Relaxed structures: Mo(110) on TaN(11−20) (ε-TaN structure)

The metal film is strained to fit the substrate, and the learned potential PET-MAD placed it. DFT then relaxed the substrate's upper half and the film's two nearest planes, with the rest of the film rigid.

The substrate's slab alone (36 N and 36 Ta atoms), relaxed in r2SCAN+rVV10:
72
Lattice="0 8.7128 0 -8.9876 0 0 0 0 28.9011" pbc="T T F"
N -7.264 0 5.5
N -1.728 0 5.5
N -7.264 2.904 5.5
N -1.728 2.905 5.5
N -7.264 5.808 5.5
N -1.728 5.809 5.5
Ta -6.167 1.452 6.363
Ta -2.825 1.452 6.363
Ta -6.167 4.356 6.363
Ta -2.825 4.356 6.363
Ta -6.167 7.26 6.363
Ta -2.825 7.261 6.363
N -4.496 0 6.464
Ta -0.002 0 6.491
N -4.496 2.904 6.464
Ta -0.002 2.905 6.491
N -4.496 5.808 6.464
Ta -0.002 5.809 6.491
Ta -4.494 0 8.682
Ta -4.494 2.904 8.682
Ta -4.494 5.808 8.682
Ta -7.449 1.452 8.846
Ta -1.54 1.452 8.845
Ta -7.449 4.356 8.846
Ta -1.54 4.356 8.845
Ta -7.449 7.26 8.846
Ta -1.54 7.26 8.845
N -0.001 0 9.249
N -0.001 2.904 9.249
N -0.001 5.808 9.249
N -6.259 0 9.819
N -2.729 0 9.819
N -6.259 2.904 9.819
N -2.729 2.904 9.819
N -6.259 5.809 9.819
N -2.729 5.809 9.819
Ta -0.001 0 11.334
Ta -0.001 2.904 11.334
Ta -0.001 5.808 11.334
Ta -5.989 1.452 11.402
Ta -2.999 1.452 11.402
Ta -5.989 4.356 11.402
Ta -2.999 4.356 11.402
Ta -5.989 7.261 11.402
Ta -2.999 7.261 11.402
N -4.494 0 12.217
N -4.494 2.904 12.217
N -4.494 5.809 12.217
N -7.25 0 12.343
N -1.74 0 12.343
N -7.25 2.904 12.343
N -1.74 2.904 12.343
N -7.25 5.808 12.343
N -1.74 5.808 12.343
Ta -7.453 1.452 13.95
Ta -7.453 4.356 13.95
Ta -7.453 7.26 13.95
Ta -4.495 1.451 14.003
Ta -1.536 1.452 13.95
Ta -4.495 4.356 14.003
Ta -1.536 4.356 13.95
Ta -4.495 7.26 14.003
Ta -1.536 7.26 13.95
N -0.001 0 14.48
N -0.001 2.904 14.48
N -0.001 5.808 14.48
N -5.987 -0.001 14.605
N -3.003 -0.001 14.606
N -5.987 2.904 14.605
N -3.003 2.904 14.606
N -5.987 5.808 14.605
N -3.003 5.808 14.606

The strained film alone (48 Mo atoms), relaxed in r2SCAN+rVV10:
48
Lattice="0 8.7128 0 -8.9876 0 0 0 0 28.9011" pbc="T T F"
Mo -7.944 1.004 16.81
Mo -4.948 1.004 16.81
Mo -1.952 1.004 16.81
Mo -6.446 3.183 16.81
Mo -3.45 3.183 16.81
Mo -0.454 3.183 16.81
Mo -7.944 5.361 16.81
Mo -4.948 5.361 16.81
Mo -1.952 5.361 16.81
Mo -6.446 7.539 16.81
Mo -3.45 7.539 16.81
Mo -0.454 7.539 16.81
Mo -6.446 1.005 19.024
Mo -3.45 1.005 19.024
Mo -0.454 1.005 19.024
Mo -7.944 3.183 19.024
Mo -4.948 3.183 19.024
Mo -1.952 3.183 19.024
Mo -6.446 5.361 19.024
Mo -3.45 5.361 19.024
Mo -0.454 5.361 19.024
Mo -7.944 7.539 19.024
Mo -4.948 7.539 19.024
Mo -1.952 7.539 19.024
Mo -7.942 1.005 21.3
Mo -4.946 1.005 21.3
Mo -1.95 1.005 21.3
Mo -6.444 3.184 21.3
Mo -3.448 3.184 21.3
Mo -0.452 3.184 21.3
Mo -7.942 5.362 21.3
Mo -4.946 5.362 21.3
Mo -1.95 5.362 21.3
Mo -6.444 7.54 21.3
Mo -3.448 7.54 21.3
Mo -0.452 7.54 21.3
Mo -6.444 1.005 23.523
Mo -3.448 1.005 23.523
Mo -0.452 1.005 23.523
Mo -7.942 3.184 23.523
Mo -4.946 3.184 23.523
Mo -1.95 3.184 23.523
Mo -6.444 5.362 23.523
Mo -3.448 5.362 23.523
Mo -0.452 5.362 23.523
Mo -7.942 7.54 23.523
Mo -4.946 7.54 23.523
Mo -1.95 7.54 23.523
